Relaxed point defects in C2ON2 (P63/m)

Each is one defect in a periodic cell, named by the atoms that it adds and removes. Nearby atoms may have rearranged, and its site needn't be the most stable one. Unless it was free, the lattice is the bulk crystal's, which may come from another functional.

One interstitial O atom (C36N36O19, charge -2), loosely relaxed in r2SCAN+rVV10:
91
Lattice="9.0531 0 -5.3424 -4.5266 7.8403 -5.3424 4.5266 7.8403 5.3424" pbc="T T T"
N 2.824 7.971 -9.43
N 5.313 6.154 -9.332
N 5.511 9.42 -9.244
N 2.745 9.591 -7.466
N 3.714 9.064 -6.854
C 5.503 3.728 -6.759
O 6.329 4.644 -6.813
N 3.658 5.208 -6.678
N 3.269 6.269 -6.662
O 0.773 7.704 -6.651
N 6.236 7.797 -6.663
C 0.538 8.937 -6.677
C 7.542 10.871 -6.656
O 6.351 11.186 -6.664
N 7.069 8.562 -6.646
O 3.733 8.938 -5.583
O 7.059 3.404 -4.382
C 7.93 4.241 -4.175
C 7.647 5.677 -4.081
N 6.373 6.004 -4.082
N 5.266 6.241 -4.083
N 6.496 15.065 -4.078
N 9.691 2.653 -3.982
C 0.381 3.864 -3.969
C 9.347 3.925 -4.038
O 2.652 4.566 -3.967
C -1.373 5.539 -4.001
N -2.647 5.858 -3.997
C 9.992 6.268 -3.998
C 8.615 6.75 -4.009
O 8.313 7.95 -3.966
C 4.91 11.792 -3.965
O 7.189 12.451 -4.014
C 5.988 12.77 -4.008
C 3.195 13.513 -3.975
C 5.538 14.149 -4.033
C 1.453 4.863 -3.947
C 0.958 6.221 -3.904
C -0.425 6.651 -3.929
O -0.784 7.831 -3.867
N 5.696 9.474 -3.93
N 5.304 10.536 -3.937
C 3.486 12.074 -3.917
N 1.865 7.18 -3.781
O 2.609 11.219 -3.812
N 2.637 7.993 -3.642
C 6.031 2.121 -1.533
C 5.722 3.506 -1.462
O 6.555 4.445 -1.542
O 9.844 7.845 -1.371
C 9.471 9.023 -1.374
N 11.667 9.857 -1.408
C 10.387 10.152 -1.414
C 4.282 3.855 -1.283
N 3.956 5.116 -1.26
N 6.42 7.622 -1.331
N 7.185 8.456 -1.332
C 0.335 9.036 -1.266
C 8.071 9.425 -1.342
C -1.044 9.492 -1.296
N 2.573 9.803 -1.266
C 1.301 10.131 -1.283
C 7.553 10.787 -1.314
O 6.346 11.053 -1.273
C 1.011 11.559 -1.289
C -0.417 11.841 -1.314
C 8.599 11.793 -1.349
O 1.874 12.44 -1.264
N -0.759 13.109 -1.324
N 2.725 0.638 -1.208
C 3.649 1.556 -1.221
C 3.171 2.922 -1.245
O 1.97 3.247 -1.243
N 3.67 6.22 -1.237
O 0.671 7.847 -1.232
N 3.669 9.522 -1.25
N 1.928 15.504 -1.207
C 8.69 6.767 1.331
N 1.88 7.181 1.35
N 2.703 7.959 1.348
O 8.351 7.957 1.288
O 2.625 11.062 1.317
C 3.476 11.962 1.339
O 2.585 4.569 1.416
C 1.391 4.877 1.358
N 6.451 5.989 1.391
N 5.339 6.206 1.412
N 5.617 9.365 1.393
N 5.285 10.447 1.381
N 3.712 9.584 3.945
N 3.486 6.364 4.009

One interstitial O atom (C36N36O19, charge +1, atomic moments summing to 0.7 μB), loosely relaxed in r2SCAN+rVV10:
91
Lattice="9.0531 0 -5.3424 -4.5266 7.8403 -5.3424 4.5266 7.8403 5.3424" pbc="T T T"
N 5.479 9.32 -9.414
N 2.669 7.936 -9.262
O 0.785 7.789 -6.707
N 6.106 7.791 -6.677
N 7.063 8.394 -6.66
C 0.405 8.965 -6.708
N 3.704 9.631 -6.655
N 2.594 9.844 -6.669
C 7.563 10.649 -6.662
O 6.371 10.969 -6.668
N 7.47 2.548 -6.645
C 5.675 4.201 -6.643
C 4.222 4.273 -6.626
O 6.446 5.164 -6.641
N 3.711 5.492 -6.609
N 3.361 6.565 -6.591
C 0.302 3.87 -4.051
C -1.461 5.545 -4.071
N -2.737 5.864 -4.1
N 9.755 14.015 -4.129
N 9.732 2.576 -4.032
O 7.107 3.323 -4.021
C 9.417 3.855 -3.979
C 8.002 4.179 -3.963
O 2.577 4.575 -4.024
C 1.376 4.862 -4.035
C 0.875 6.228 -4.027
C -0.515 6.66 -4.046
N 1.789 7.176 -3.985
O -0.864 7.843 -4.031
O 2.666 11.005 -4.005
C 4.957 11.622 -3.966
C 3.52 11.892 -3.991
C 6.031 12.605 -3.969
C 3.201 13.317 -4.015
C 5.538 13.978 -4.008
N 6.439 14.936 -3.966
C 7.73 5.609 -3.885
N 6.461 5.966 -3.856
C 10.093 6.182 -3.931
C 8.721 6.674 -3.867
N 2.589 7.974 -3.949
N 5.626 9.269 -3.93
N 5.318 10.357 -3.948
O 7.231 12.315 -3.936
N 5.365 6.239 -3.843
O 8.43 7.874 -3.793
N 2.69 0.493 -1.422
C 3.524 1.508 -1.396
C 2.969 2.853 -1.376
O 1.755 3.095 -1.374
C 4.003 3.88 -1.362
N 3.616 5.137 -1.35
N 12.169 5.999 -1.363
N -0.839 12.862 -1.351
N 2.046 15.242 -1.447
C 5.831 2.266 -1.344
C 5.448 3.672 -1.34
O 6.27 4.594 -1.317
N 3.342 6.234 -1.338
O 0.692 7.622 -1.282
N 6.817 7.863 -1.265
O 10.514 8.406 -1.308
N 7.626 8.645 -1.286
C 0.367 8.814 -1.296
N 12.261 9.184 -1.298
C -1.01 9.275 -1.303
N 3.722 9.404 -1.332
C 9.863 9.498 -1.309
N 2.609 9.61 -1.327
C 8.467 9.676 -1.298
C 1.329 9.914 -1.321
C 10.685 10.676 -1.311
C 7.804 11.005 -1.289
O 6.583 11.114 -1.286
C 1.022 11.346 -1.338
C -0.402 11.625 -1.336
O 1.886 12.226 -1.346
O 8.344 7.769 1.212
O 2.666 4.449 1.305
N 6.449 5.799 1.314
N 5.353 6.073 1.311
C 8.674 6.578 1.288
N 2.777 7.9 1.31
N 5.54 9.368 1.325
N 5.201 10.448 1.313
C 3.398 11.971 1.321
C 1.484 4.791 1.355
N 1.979 7.1 1.357
O 2.544 11.073 1.395
O 4.12 8.427 4.064

One interstitial O atom (C36N36O19, charge -1, atomic moments summing to 0.7 μB), loosely relaxed in r2SCAN+rVV10:
91
Lattice="9.0531 0 -5.3424 -4.5266 7.8403 -5.3424 4.5266 7.8403 5.3424" pbc="T T T"
N 5.299 6.171 -9.35
N 5.5 9.386 -9.325
N 3.75 9.246 -6.855
N 2.93 10.175 -6.885
O 6.374 4.523 -6.768
N 3.167 6.111 -6.772
C 5.535 3.619 -6.722
N 3.673 5.101 -6.722
N 7.112 8.455 -6.655
C 7.515 10.796 -6.658
O 6.318 11.097 -6.651
N 6.395 7.58 -6.642
O 1.042 8.002 -6.638
C 0.693 9.195 -6.62
O 3.964 8.416 -5.927
O 7.08 3.305 -4.21
C 9.376 3.903 -4.061
C 7.944 4.178 -4.124
C 7.638 5.607 -4.087
N 6.361 5.926 -4.074
N 5.259 6.181 -4.057
N 7.198 0.201 -4.042
N 9.735 2.637 -4.03
C 0.38 3.888 -4
O 2.648 4.605 -4.012
C 1.446 4.89 -4.002
C -1.391 5.543 -4.013
N -2.667 5.86 -4.011
C 0.933 6.246 -3.982
C 9.973 6.254 -4.013
C -0.457 6.665 -3.981
C 8.586 6.705 -4.02
O -0.818 7.846 -3.952
O 8.258 7.897 -3.976
N 5.595 9.413 -3.961
N 5.27 10.495 -3.96
C 4.904 11.761 -3.954
O 7.177 12.432 -4.013
C 5.979 12.739 -3.979
C 5.505 14.116 -3.96
N 6.421 15.062 -4.001
N 1.815 7.229 -3.894
O 2.613 11.152 -3.908
C 3.473 12.032 -3.937
C 3.164 13.461 -3.936
N 2.528 8.096 -3.785
O 6.476 4.823 -1.358
N 11.686 9.748 -1.372
C 10.405 10.037 -1.369
N 2.926 0.725 -1.286
C 3.786 1.713 -1.272
C 6.132 2.475 -1.318
C 3.208 3.045 -1.293
O 1.991 3.276 -1.309
C 5.694 3.853 -1.331
C 4.241 4.069 -1.29
N 3.821 5.309 -1.286
N 3.457 6.384 -1.284
N 6.275 7.681 -1.309
O 9.833 7.732 -1.324
O 0.689 7.809 -1.279
N 7.15 8.399 -1.312
C 9.473 8.915 -1.335
C 0.342 8.994 -1.302
C 8.08 9.329 -1.318
C -1.049 9.428 -1.317
N 3.665 9.521 -1.265
N 2.567 9.79 -1.285
C 1.29 10.102 -1.308
C 7.579 10.697 -1.321
O 6.375 10.978 -1.308
C 0.973 11.524 -1.313
C 8.634 11.696 -1.344
C -0.461 11.784 -1.323
O 1.825 12.417 -1.302
N -0.808 13.051 -1.321
N 2.192 15.54 -1.299
C 1.402 4.877 1.333
O 2.628 11.06 1.315
C 3.468 11.966 1.327
O 2.601 4.582 1.382
N 6.416 5.94 1.411
N 5.315 6.2 1.416
C 8.645 6.721 1.38
N 1.841 7.189 1.359
O 8.312 7.91 1.353
N 2.648 7.982 1.38
N 5.596 9.382 1.392
N 5.286 10.469 1.365
N 3.461 6.312 4.025
N 3.74 9.514 3.972

One interstitial N atom (C36N37O18, charge +1), loosely relaxed in r2SCAN+rVV10:
91
Lattice="9.0531 0 -5.3424 -4.5266 7.8403 -5.3424 4.5266 7.8403 5.3424" pbc="T T T"
N 5.33 6.113 -9.353
N 2.727 7.942 -9.337
N 5.524 9.381 -9.336
N 6.68 7.348 -6.769
C 5.563 3.543 -6.666
O 6.433 4.415 -6.671
N 3.733 5.074 -6.682
N 3.236 6.09 -6.695
O 1.183 8.266 -6.654
N 7.294 8.298 -6.747
C 7.533 10.664 -6.696
O 6.314 10.884 -6.691
N 4.261 8.602 -6.628
N 3.409 9.347 -6.644
C 0.66 9.381 -6.65
N 2.841 10.491 -6.646
C 7.611 5.573 -4.05
N 6.336 5.899 -4.081
N 5.246 6.2 -4.107
C -0.402 6.616 -4.073
O -0.733 7.807 -4.132
N 9.726 2.625 -4.003
C 0.406 3.825 -3.981
C 9.363 3.89 -4.015
C 7.93 4.156 -4.005
C 1.482 4.807 -3.987
C -1.349 5.513 -4.028
N -2.628 5.834 -4.024
C 0.992 6.181 -4.046
C 9.948 6.249 -4.001
C 8.558 6.687 -4.02
N 1.899 7.131 -4.015
O 8.217 7.872 -4.017
N 2.675 7.954 -3.975
N 5.479 9.347 -4.039
N 5.193 10.442 -4.006
O 2.562 11.156 -4.005
C 4.867 11.717 -3.965
C 3.445 12.024 -3.952
O 7.158 12.34 -4.01
C 5.973 12.673 -3.964
N 6.453 14.984 -3.954
O 7.074 3.26 -3.942
O 2.682 4.516 -3.94
C 3.162 13.451 -3.885
C 5.519 14.059 -3.909
O 0.86 7.796 -1.361
C 0.467 8.969 -1.36
C -0.946 9.329 -1.381
N 2.932 0.821 -1.29
C 3.789 1.837 -1.297
C 6.071 2.749 -1.307
C 3.177 3.172 -1.292
O 1.961 3.337 -1.283
C 5.578 4.156 -1.302
C 4.143 4.264 -1.292
O 6.376 5.089 -1.305
N 3.68 5.506 -1.282
N 12.381 6.214 -1.303
N 3.393 6.596 -1.272
O 9.727 7.659 -1.276
N 6.131 7.788 -1.331
N 7.062 8.431 -1.312
C 9.413 8.854 -1.292
C 8.034 9.318 -1.296
N 11.656 9.633 -1.307
N 3.748 9.662 -1.317
N 2.637 9.875 -1.325
C 10.38 9.949 -1.308
C 1.345 10.122 -1.336
C 7.572 10.699 -1.313
O 6.381 11.022 -1.316
C 0.945 11.524 -1.326
C -0.504 11.709 -1.337
C 8.664 11.667 -1.325
O 1.752 12.458 -1.313
N -0.907 12.962 -1.318
N 2.174 15.67 -1.278
O 2.586 4.584 1.337
C 1.387 4.881 1.335
O 2.642 11.04 1.339
C 3.495 11.928 1.341
N 1.812 7.195 1.377
N 2.61 7.995 1.404
N 5.587 9.308 1.403
N 5.29 10.399 1.384
N 6.418 5.959 1.474
N 5.322 6.238 1.479
C 8.667 6.693 1.471
O 8.359 7.889 1.519
N 3.712 9.407 4.036

One interstitial N atom (C36N37O18, charge -1), loosely relaxed in r2SCAN+rVV10:
91
Lattice="9.0531 0 -5.3424 -4.5266 7.8403 -5.3424 4.5266 7.8403 5.3424" pbc="T T T"
N 2.673 8.006 -9.32
N 7.379 2.408 -6.682
C 5.579 3.911 -6.671
O 6.364 4.89 -6.683
N 3.729 5.367 -6.664
N 3.462 6.472 -6.669
N 6.246 7.667 -6.703
O 0.875 7.826 -6.652
N 7.142 8.358 -6.695
C 0.507 9.005 -6.65
N 3.795 9.534 -6.674
N 2.704 9.829 -6.657
C 7.574 10.646 -6.703
O 6.37 10.925 -6.707
N 9.742 2.628 -4.081
C -1.378 5.541 -4.063
N -2.655 5.861 -4.089
N -3.507 9.387 -4.141
N 9.829 13.978 -4.118
C 0.368 3.839 -3.985
C 9.385 3.893 -4.013
C 1.443 4.821 -3.967
C 0.959 6.197 -3.997
C 9.998 6.247 -3.956
C -0.43 6.64 -4.016
C 8.612 6.701 -3.973
N 1.87 7.143 -3.977
O -0.763 7.831 -3.998
O 8.284 7.891 -4.002
N 2.655 7.958 -3.965
N 5.595 9.359 -3.961
N 5.297 10.45 -3.98
O 2.651 11.076 -3.994
C 4.931 11.713 -4.003
C 3.499 11.975 -3.995
O 7.201 12.405 -4.041
C 6.004 12.704 -4.021
C 3.178 13.397 -3.984
C 5.512 14.074 -4.02
N 6.419 15.03 -4.009
O 7.095 3.297 -3.889
C 7.956 4.175 -3.949
O 2.642 4.531 -3.918
C 7.655 5.603 -3.95
N 6.382 5.931 -3.939
N 5.287 6.21 -3.929
N 12.103 6.011 -1.384
C 1.344 9.992 -1.354
C 1.004 11.414 -1.372
C -0.425 11.652 -1.371
O 1.84 12.32 -1.386
N -0.889 12.884 -1.378
N 2.799 0.546 -1.327
C 3.634 1.564 -1.316
C 5.952 2.291 -1.3
C 3.102 2.914 -1.31
O 1.895 3.173 -1.316
C 5.596 3.702 -1.287
C 4.154 3.928 -1.295
O 6.426 4.616 -1.268
N 3.776 5.187 -1.286
N 3.491 6.281 -1.278
O 0.78 7.684 -1.323
N 6.614 7.739 -1.281
O 10.025 8.087 -1.301
N 7.349 8.607 -1.29
C 0.417 8.866 -1.339
C -0.974 9.283 -1.348
C 9.642 9.281 -1.308
N 3.73 9.455 -1.317
C 8.196 9.603 -1.3
N 2.626 9.701 -1.336
C 10.517 10.396 -1.326
C 7.618 10.936 -1.307
O 6.396 11.162 -1.31
C 8.644 11.961 -1.317
N 2.19 15.275 -1.339
O 2.609 11.072 1.203
O 2.61 4.562 1.309
C 1.413 4.869 1.34
C 3.464 11.955 1.278
N 6.428 5.869 1.38
N 5.33 6.142 1.404
C 8.65 6.67 1.351
N 1.868 7.187 1.384
O 8.305 7.854 1.377
N 2.668 7.985 1.377
N 5.252 10.414 1.411
N 5.565 9.328 1.462
N 3.435 9.179 4.048
N 4.213 8.321 4.09

C in place of one O atom (C37N36O17, charge +2), loosely relaxed in r2SCAN+rVV10:
90
Lattice="9.0531 0 -5.3424 -4.5266 7.8403 -5.3424 4.5266 7.8403 5.3424" pbc="T T T"
N 5.595 9.723 -9.381
N 5.272 6.103 -9.307
N 2.768 7.938 -9.161
N 6.442 7.617 -6.856
O 6.381 11.109 -6.86
N 7.173 8.483 -6.839
N 2.668 9.753 -6.847
C 7.578 10.809 -6.806
C 0.451 8.928 -6.722
N 3.761 9.48 -6.749
O 0.807 7.752 -6.632
N 3.531 6.072 -6.507
N 3.855 5.001 -6.381
C 5.406 3.239 -6.088
O 6.325 4.134 -5.583
C 7.214 3.621 -4.72
C 8.148 4.673 -4.348
N 9.725 2.928 -4.168
C 9.462 4.246 -4.204
C 7.851 6.038 -4.226
N 6.57 6.396 -4.179
N 5.691 9.407 -4.151
O 2.625 11.142 -4.197
N 5.497 6.73 -4.092
C 8.87 7.093 -4.096
N 2.581 8.015 -4.06
N 5.298 10.466 -4.1
C 3.496 12.008 -4.095
O 2.62 4.566 -4.038
C 1.417 4.859 -3.977
C 0.917 6.22 -3.996
C -0.48 6.643 -3.977
N 1.818 7.182 -4.035
O -0.841 7.818 -4.049
O 8.58 8.283 -4.022
C 4.926 11.722 -4.042
C 3.204 13.438 -4.022
C 0.363 3.855 -3.86
N -2.689 5.815 -3.899
O 7.211 12.363 -3.874
C 6.02 12.682 -3.938
C 5.555 14.064 -3.926
N 6.487 14.986 -3.866
C -1.407 5.517 -3.844
O 6.383 4.45 -2.166
C 5.56 3.59 -1.79
C 5.91 2.201 -1.57
C 4.164 3.88 -1.525
N 3.794 5.144 -1.524
N 3.449 6.221 -1.488
C -0.983 9.438 -1.471
O 9.592 7.514 -1.373
O 0.744 7.805 -1.395
C 0.41 8.994 -1.418
N 3.731 9.502 -1.399
N 2.635 9.78 -1.395
C 1.357 10.099 -1.392
C -0.396 11.787 -1.381
N 2.665 0.586 -1.273
C 3.586 1.529 -1.33
C 3.096 2.896 -1.345
O 1.899 3.202 -1.253
N 12.393 6.254 -1.273
N 6.139 7.538 -1.345
N 6.956 8.316 -1.331
C 7.921 9.217 -1.291
C 7.507 10.609 -1.252
O 6.354 11.003 -1.336
C 1.04 11.524 -1.345
O 1.899 12.406 -1.273
N -0.786 13.038 -1.325
C 9.276 8.691 -1.239
N 1.865 15.469 -1.238
N 11.558 9.415 -1.008
C 10.271 9.75 -0.966
C 8.654 11.538 -1.027
C 1.584 5.15 1.237
O 2.74 4.753 1.274
N 6.457 5.931 1.344
C 1.169 6.545 1.263
N 2.151 7.43 1.298
N 3 8.173 1.322
N 5.361 6.211 1.37
C 8.698 6.685 1.366
O 8.383 7.881 1.361
N 5.672 9.377 1.46
N 5.29 10.441 1.485
C 3.465 11.95 1.649
O 2.632 11.065 1.9
N 3.528 8.97 4.16

C in place of one O atom (C37N36O17, charge +1, atomic moments summing to 0.6 μB), loosely relaxed in r2SCAN+rVV10:
90
Lattice="9.0531 0 -5.3424 -4.5266 7.8403 -5.3424 4.5266 7.8403 5.3424" pbc="T T T"
N 5.262 6.138 -9.346
N 2.674 7.95 -9.11
N 6.399 7.587 -6.84
N 7.159 8.426 -6.808
C 7.576 10.746 -6.769
O 6.38 11.046 -6.828
C 0.472 8.993 -6.702
N 3.792 9.48 -6.69
N 2.701 9.777 -6.741
N 3.397 6.155 -6.578
O 0.81 7.809 -6.637
N 3.708 5.069 -6.528
C 5.33 3.384 -6.247
O 6.222 4.324 -5.831
C 7.344 3.761 -5.33
C 8.208 4.622 -4.672
N 9.76 2.88 -4.35
C 9.516 4.183 -4.347
C 7.881 5.969 -4.315
N 6.612 6.306 -4.176
C 8.883 7.009 -4.059
O -0.835 7.85 -4.057
N 5.673 9.358 -4.107
N 5.292 10.422 -4.074
O 2.616 11.069 -4.089
O 2.614 4.584 -4.039
C 1.411 4.873 -3.998
N -2.696 5.855 -3.961
C 0.913 6.239 -4.011
N 5.533 6.603 -4
C -0.479 6.67 -4.005
N 1.824 7.19 -4.02
N 2.616 7.997 -4.018
C 4.912 11.677 -4.04
C 3.479 11.95 -4.049
C 5.995 12.651 -3.964
C 3.174 13.376 -4.008
C 0.345 3.878 -3.921
C -1.416 5.551 -3.914
O 8.589 8.198 -3.942
O 7.192 12.345 -3.925
C 5.518 14.026 -3.933
N 6.431 14.966 -3.853
O 6.5 4.559 -1.69
C 5.951 2.259 -1.453
C 5.64 3.681 -1.544
C 4.212 3.954 -1.452
C 3.609 1.598 -1.364
C 3.133 2.971 -1.393
O 1.935 3.279 -1.377
N 3.837 5.215 -1.44
N 3.489 6.291 -1.406
O 0.733 7.733 -1.361
C 0.4 8.924 -1.37
C -0.989 9.372 -1.424
O 6.278 10.935 -1.371
N 2.693 0.649 -1.343
N 12.386 6.182 -1.26
N 6.253 7.528 -1.29
O 9.725 7.636 -1.286
N 7.058 8.321 -1.299
C 7.978 9.263 -1.288
N 3.712 9.396 -1.283
N 2.622 9.701 -1.304
C 1.348 10.029 -1.33
C 7.465 10.629 -1.301
C 1.038 11.455 -1.308
C -0.393 11.716 -1.348
O 1.898 12.34 -1.255
N -0.784 12.97 -1.303
C 9.373 8.811 -1.22
C 8.544 11.626 -1.173
N 12.474 8.955 -0.975
C 10.281 9.925 -0.99
N 11.635 9.728 -0.804
N 0.958 1.781 1.078
O 2.761 4.694 1.332
C 1.598 5.08 1.253
C 1.187 6.475 1.34
N 6.426 5.863 1.354
N 5.335 6.161 1.374
C 8.655 6.635 1.372
O 8.325 7.826 1.377
N 5.632 9.393 1.416
N 5.265 10.462 1.429
N 2.151 7.371 1.458
C 3.442 11.972 1.524
N 2.978 8.133 1.554
O 2.594 11.086 1.683
N 6.44 7.671 4.009

C in place of one N atom (C37N35O18, charge +1), loosely relaxed in r2SCAN+rVV10:
90
Lattice="9.0531 0 -5.3424 -4.5266 7.8403 -5.3424 4.5266 7.8403 5.3424" pbc="T T T"
C 5.507 9.323 -9.4
N 5.335 6.151 -9.345
N 2.626 8.031 -9.336
N 3.78 5.211 -6.677
N 3.465 6.296 -6.679
N 6.373 7.669 -6.713
O 0.759 7.813 -6.672
N 7.165 8.475 -6.699
C 0.403 8.994 -6.667
N 3.708 9.502 -6.674
N 2.618 9.801 -6.673
C 7.562 10.798 -6.707
O 6.354 11.067 -6.738
C 5.581 3.684 -6.646
O 6.44 4.573 -6.602
N 9.827 2.656 -4.009
O 7.214 3.293 -3.979
C 0.411 3.871 -3.999
C 9.492 3.927 -3.99
C 8.037 4.207 -3.989
O 2.686 4.559 -3.977
C 1.486 4.857 -3.993
C -1.342 5.557 -3.999
C 7.718 5.616 -3.991
N -2.623 5.872 -4
N 6.43 5.924 -3.999
C 0.999 6.23 -3.999
N 5.331 6.177 -4.003
C 10.059 6.298 -4.003
C -0.394 6.665 -4
C 8.664 6.728 -4.002
N 1.912 7.178 -3.997
O -0.731 7.853 -3.995
O 8.315 7.909 -4.015
N 2.7 7.99 -3.995
N 5.59 9.36 -4.018
N 5.281 10.447 -4.016
O 2.624 11.079 -4.018
C 4.914 11.711 -4.015
C 3.479 11.97 -4.015
O 7.185 12.411 -4.025
C 5.984 12.703 -4.015
C 3.154 13.392 -4.016
C 5.49 14.074 -4.011
N 6.393 15.033 -4.002
O 6.369 4.593 -1.384
O 9.834 7.804 -1.364
C 8.094 9.423 -1.35
C 1.005 11.551 -1.359
C -0.436 11.799 -1.365
N 2.627 0.62 -1.331
C 3.534 1.576 -1.322
C 5.863 2.273 -1.326
C 3.033 2.94 -1.296
O 1.826 3.216 -1.259
C 5.529 3.687 -1.335
C 4.091 3.941 -1.301
N 3.728 5.208 -1.318
N 3.449 6.304 -1.336
N 6.381 7.675 -1.338
O 0.775 7.833 -1.308
N 7.178 8.477 -1.344
C 0.416 9.015 -1.334
C 9.486 8.99 -1.345
C -0.982 9.432 -1.341
N 3.722 9.553 -1.35
N 2.627 9.832 -1.348
N 11.706 9.781 -1.33
C 1.345 10.136 -1.348
C 10.428 10.102 -1.326
C 7.601 10.798 -1.346
O 6.402 11.088 -1.342
C 8.674 11.786 -1.336
O 1.843 12.456 -1.349
N -0.803 13.065 -1.347
O 2.704 4.622 1.334
C 1.513 4.94 1.337
N 6.403 5.872 1.33
N 5.311 6.165 1.335
C 8.623 6.665 1.329
N 1.921 7.251 1.333
O 8.272 7.849 1.329
N 2.734 8.035 1.327
N 5.601 9.355 1.336
N 5.299 10.445 1.34
O 2.647 11.084 1.34
C 3.503 11.976 1.342
N 3.449 6.321 4.015
N 6.362 7.654 4.004
N 3.744 9.484 4

C in place of one N atom (C37N35O18, charge -1), loosely relaxed in r2SCAN+rVV10:
90
Lattice="9.0531 0 -5.3424 -4.5266 7.8403 -5.3424 4.5266 7.8403 5.3424" pbc="T T T"
N 5.319 6.198 -9.362
N 5.54 9.396 -9.353
N 2.679 8.009 -9.327
O 6.447 4.583 -6.785
C 5.594 3.699 -6.705
N 3.79 5.218 -6.654
N 3.48 6.305 -6.65
N 6.381 7.657 -6.7
O 0.771 7.826 -6.689
N 7.173 8.462 -6.68
C 0.432 9.015 -6.687
N 3.746 9.528 -6.67
N 2.649 9.803 -6.671
C 7.586 10.782 -6.659
O 6.387 11.075 -6.637
N 9.772 2.653 -4.008
O 7.148 3.279 -3.999
C 0.341 3.845 -4.027
C 9.426 3.914 -4.006
C 7.975 4.214 -4.001
O 2.623 4.487 -4.02
C 1.437 4.813 -4.023
C -1.374 5.56 -4.032
C 7.644 5.606 -4.002
N -2.643 5.902 -4.026
C 6.285 5.958 -4.003
C 0.971 6.195 -4.026
C 10.018 6.242 -4.001
N 5.165 6.285 -4.003
C -0.41 6.656 -4.028
C 8.6 6.668 -4.001
N 1.898 7.132 -4.022
O -0.74 7.847 -4.029
N 2.692 7.937 -4.017
O 8.322 7.886 -4.003
N 5.662 9.391 -3.996
N 5.323 10.469 -3.993
O 2.661 11.072 -3.972
C 4.939 11.731 -3.991
C 3.505 11.973 -3.983
O 7.201 12.448 -4.004
C 5.998 12.728 -3.997
C 3.173 13.394 -3.983
C 5.497 14.097 -3.992
N 6.405 15.049 -3.989
C 3.079 2.993 -1.36
O 1.879 3.28 -1.375
C 4.154 3.974 -1.353
N 3.791 5.24 -1.353
N 3.485 6.327 -1.351
O 0.778 7.807 -1.378
N 3.733 9.518 -1.354
N 2.654 0.674 -1.342
C 3.569 1.616 -1.347
C 5.9 2.282 -1.334
C 5.588 3.711 -1.303
N 6.406 7.677 -1.33
O 9.848 7.816 -1.271
N 7.197 8.484 -1.333
C 0.422 8.988 -1.347
C 9.5 9 -1.308
C -0.969 9.415 -1.328
C 8.11 9.435 -1.327
N 2.636 9.798 -1.349
N 11.714 9.801 -1.336
C 1.359 10.108 -1.341
C 10.439 10.114 -1.331
C 7.618 10.804 -1.325
O 6.415 11.093 -1.334
C 1.035 11.528 -1.336
C -0.4 11.778 -1.327
C 8.685 11.796 -1.318
O 1.882 12.428 -1.344
N -0.767 13.04 -1.333
O 6.447 4.589 -1.217
O 2.664 4.571 1.343
C 1.461 4.877 1.339
N 1.873 7.182 1.342
N 2.649 8.012 1.344
N 5.531 9.331 1.318
N 5.216 10.418 1.316
O 2.57 11.095 1.292
C 3.441 11.97 1.306
N 6.421 5.861 1.358
N 5.327 6.146 1.359
C 8.629 6.676 1.352
O 8.27 7.858 1.352
N 3.456 6.29 4.004
N 6.386 7.709 4.004
N 3.757 9.522 3.998

O in place of one C atom (C35N36O19, charge +2), loosely relaxed in r2SCAN+rVV10:
90
Lattice="9.0531 0 -5.3424 -4.5266 7.8403 -5.3424 4.5266 7.8403 5.3424" pbc="T T T"
N 5.294 6.131 -9.319
N 2.651 8.026 -9.348
N 5.523 9.375 -9.325
O 6.362 11.086 -6.785
N 3.755 5.23 -6.661
N 3.438 6.313 -6.686
N 6.372 7.662 -6.67
O 0.774 7.82 -6.678
N 7.158 8.475 -6.676
C 0.413 8.997 -6.692
N 3.725 9.49 -6.661
N 2.638 9.798 -6.698
C 7.568 10.802 -6.726
C 5.555 3.697 -6.578
O 6.41 4.592 -6.513
O 2.627 11.091 -4.06
N 9.771 2.633 -3.995
O 7.209 3.207 -4.005
C 0.403 3.894 -3.985
C 9.539 3.919 -4.003
O 8.171 4.236 -3.987
O 2.663 4.614 -3.989
C 1.461 4.899 -3.991
C -1.379 5.555 -3.98
C 7.771 5.575 -4.006
N 6.475 5.736 -4.01
N -2.663 5.856 -3.979
N 5.38 6.026 -4.02
C 0.953 6.266 -3.99
C 10.098 6.29 -4.015
C -0.446 6.676 -3.993
C 8.709 6.697 -4.011
N 1.862 7.22 -3.988
O 8.273 7.841 -4.013
O -0.806 7.858 -3.998
N 2.668 8.013 -3.985
N 5.585 9.35 -4.022
N 5.283 10.44 -4.022
C 4.919 11.708 -4.023
C 3.486 11.979 -4.037
O 7.189 12.405 -4.017
C 5.989 12.7 -4.017
C 3.165 13.403 -4.033
C 5.509 14.077 -4.019
N 6.415 15.031 -4.013
O 6.401 4.6 -1.483
C 5.884 2.278 -1.395
C 5.556 3.698 -1.415
C 4.123 3.951 -1.351
N 6.355 7.681 -1.366
O 9.809 7.819 -1.407
N 7.15 8.484 -1.357
C 1.016 11.547 -1.35
C -0.425 11.799 -1.363
N -0.791 13.065 -1.35
N 2.634 0.63 -1.324
C 3.546 1.585 -1.326
C 3.055 2.952 -1.301
N 3.752 5.218 -1.349
N 3.447 6.307 -1.345
O 0.764 7.827 -1.259
C 0.409 9.011 -1.302
C 9.455 9.002 -1.349
C -0.989 9.433 -1.335
C 8.065 9.434 -1.344
N 3.727 9.553 -1.347
N 2.629 9.822 -1.339
N 11.686 9.796 -1.307
C 1.345 10.126 -1.335
C 10.405 10.114 -1.266
C 7.578 10.807 -1.328
O 6.382 11.107 -1.324
C 8.653 11.801 -1.302
O 1.86 12.445 -1.339
O 1.852 3.246 -1.246
O 2.72 4.59 1.315
C 1.543 4.931 1.326
N 6.413 5.882 1.311
N 5.319 6.167 1.314
C 8.642 6.671 1.322
N 1.956 7.254 1.325
O 8.297 7.856 1.326
N 2.757 8.046 1.328
N 5.62 9.384 1.343
N 5.309 10.471 1.351
O 2.65 11.074 1.384
C 3.489 11.98 1.369
N 3.453 6.319 4.01
N 6.371 7.661 4.012
N 3.724 9.502 3.998
